Relaxed surfaces of NdCuO3 (Pnma)

Miller indices refer to the conventional cell with roughly a = 6.3 Å, b = 7.2 Å, c = 5.3 Å. A slab's termination, or an adsorbate's site, needn't be the most stable one. Unless it was free, the lattice is the bulk crystal's, which may come from another functional.

A (100) slab (8 Cu, 8 Nd and 24 O atoms), relaxed in r2SCAN:
40
Lattice="5.3382 0 0 0 7.1582 0 0 0 27.1198" pbc="T T F"
O 3.721 3.799 7.893
O 3.721 6.938 7.893
Nd 2.658 1.79 8.248
O 0.523 5.369 8.611
Cu 5.298 3.618 8.753
Cu 5.298 7.119 8.753
O 4.852 1.79 8.927
Nd 2.795 5.369 9.409
O 1.489 0.32 9.736
O 1.489 3.259 9.736
O 4.19 3.89 10.97
O 4.19 6.848 10.97
Nd 0.163 1.79 11.31
O 2.146 5.369 11.788
Cu 2.69 3.584 11.975
Cu 2.69 7.153 11.975
O 3.222 1.79 12.132
Nd 5.218 5.369 12.615
O 1.182 0.318 12.97
O 1.182 3.261 12.97
O 3.851 3.897 14.15
O 3.851 6.84 14.15
Nd 2.549 1.79 14.505
O 0.553 5.369 14.988
Cu 0.021 0.005 15.145
Cu 0.021 3.574 15.145
O 4.815 1.79 15.332
Nd 2.832 5.369 15.809
O 1.521 0.31 16.149
O 1.521 3.269 16.149
O 4.158 3.899 17.383
O 4.158 6.838 17.383
Nd 0.126 1.79 17.71
O 2.183 5.369 18.193
Cu 2.629 0.039 18.366
Cu 2.629 3.54 18.366
O 3.192 1.79 18.509
Nd 5.328 5.369 18.872
O 1.052 0.22 19.227
O 1.052 3.359 19.227

A (100) slab with H added as an adsorbate (8 Cu, 1 H, 8 Nd and 24 O atoms), relaxed in r2SCAN with the first 28 atoms held:
41
Lattice="5.3382 0 0 0 7.1582 0 0 0 27.1198" pbc="T T F"
O 3.721 3.799 6.643
O 3.721 6.938 6.643
Nd 2.658 1.79 6.998
O 0.523 5.369 7.361
Cu 5.298 3.618 7.503
Cu 5.298 7.119 7.503
O 4.852 1.79 7.677
Nd 2.795 5.369 8.159
O 1.489 0.32 8.486
O 1.489 3.259 8.486
O 4.19 3.89 9.72
O 4.19 6.848 9.72
Nd 0.163 1.79 10.06
O 2.146 5.369 10.538
Cu 2.69 3.584 10.725
Cu 2.69 7.153 10.725
O 3.222 1.79 10.882
Nd 5.218 5.369 11.365
O 1.182 0.318 11.72
O 1.182 3.261 11.72
O 3.851 3.897 12.9
O 3.851 6.84 12.9
Nd 2.549 1.79 13.255
O 0.553 5.369 13.738
Cu 0.021 0.005 13.895
Cu 0.021 3.574 13.895
O 4.815 1.79 14.082
Nd 2.832 5.369 14.559
O 1.53 0.297 14.926
O 1.53 3.282 14.946
O 4.19 6.863 16.145
O 4.228 3.906 16.154
Nd 0.123 1.782 16.382
O 2.262 5.371 17.051
Cu 2.668 0.079 17.156
Cu 2.728 3.539 17.161
O 3.28 1.803 17.401
Nd 0.046 5.469 17.543
O 1.054 0.317 18.016
O 1.126 3.293 18.194
H 1.294 2.492 18.713

A (100) slab with H added as an adsorbate (8 Cu, 1 H, 8 Nd and 24 O atoms, net moment 1 μB), relaxed in HSE06+D4 with the first 28 atoms held:
41
Lattice="5.3382 0 0 0 7.1582 0 0 0 27.1198" pbc="T T F"
O 3.721 3.799 6.643
O 3.721 6.938 6.643
Nd 2.658 1.79 6.998
O 0.523 5.369 7.361
Cu 5.298 3.618 7.503
Cu 5.298 7.119 7.503
O 4.852 1.79 7.677
Nd 2.795 5.369 8.159
O 1.489 0.32 8.486
O 1.489 3.259 8.486
O 4.19 3.89 9.72
O 4.19 6.848 9.72
Nd 0.163 1.79 10.06
O 2.146 5.369 10.538
Cu 2.69 3.584 10.725
Cu 2.69 7.153 10.725
O 3.222 1.79 10.882
Nd 5.218 5.369 11.365
O 1.182 0.318 11.72
O 1.182 3.261 11.72
O 3.851 3.897 12.9
O 3.851 6.84 12.9
Nd 2.549 1.79 13.255
O 0.553 5.369 13.738
Cu 0.021 0.005 13.895
Cu 0.021 3.574 13.895
O 4.815 1.79 14.082
Nd 2.832 5.369 14.559
O 1.506 0.317 14.868
O 1.523 3.268 14.887
O 4.248 3.936 16.092
O 4.141 6.861 16.114
Nd 0.045 1.79 16.394
O 2.175 5.419 16.934
Cu 2.623 0.062 17.114
Cu 2.671 3.516 17.086
O 3.231 1.739 17.377
Nd 0.015 5.445 17.482
O 1.033 0.318 17.96
O 1.016 3.309 18.159
H 1.201 2.55 18.724

A (100) slab (8 Cu, 8 Nd and 24 O atoms), relaxed in HSE06+D4 with the first 28 atoms held:
40
Lattice="5.3382 0 0 0 7.1582 0 0 0 27.1198" pbc="T T F"
O 3.721 3.799 6.643
O 3.721 6.938 6.643
Nd 2.658 1.79 6.998
O 0.523 5.369 7.361
Cu 5.298 3.618 7.503
Cu 5.298 7.119 7.503
O 4.852 1.79 7.677
Nd 2.795 5.369 8.159
O 1.489 0.32 8.486
O 1.489 3.259 8.486
O 4.19 3.89 9.72
O 4.19 6.848 9.72
Nd 0.163 1.79 10.06
O 2.146 5.369 10.538
Cu 2.69 3.584 10.725
Cu 2.69 7.153 10.725
O 3.222 1.79 10.882
Nd 5.218 5.369 11.365
O 1.182 0.318 11.72
O 1.182 3.261 11.72
O 3.851 3.897 12.9
O 3.851 6.84 12.9
Nd 2.549 1.79 13.255
O 0.553 5.369 13.738
Cu 0.021 0.005 13.895
Cu 0.021 3.574 13.895
O 4.815 1.79 14.082
Nd 2.832 5.369 14.559
O 1.515 0.312 14.87
O 1.515 3.268 14.87
O 4.153 3.9 16.131
O 4.153 6.837 16.131
Nd 0.103 1.79 16.439
O 2.195 5.369 16.919
Cu 2.628 0.042 17.087
Cu 2.628 3.537 17.087
O 3.182 1.79 17.227
Nd 0.019 5.369 17.557
O 1.058 0.227 17.927
O 1.058 3.352 17.927
